Relaxed surfaces of ThCo (I41/amd)

Miller indices refer to the conventional cell with roughly a = 4.0 Å, c = 21.6 Å. A slab's termination, or an adsorbate's site, needn't be the most stable one. Unless it was free, the lattice is the bulk crystal's, which may come from another functional.

A (001) slab (4 Co and 4 Th atoms), relaxed in r2SCAN:
8
Lattice="3.7957 0 0 0 3.7957 0 0 0 24.2996" pbc="T T F"
Th 0 0.949 7.782
Co 1.898 2.847 8.327
Co 0 2.847 10.295
Th 1.898 0.949 10.797
Th 0 2.847 13.502
Co 1.898 0.949 14.004
Co 1.898 2.847 15.973
Th 0 0.949 16.517
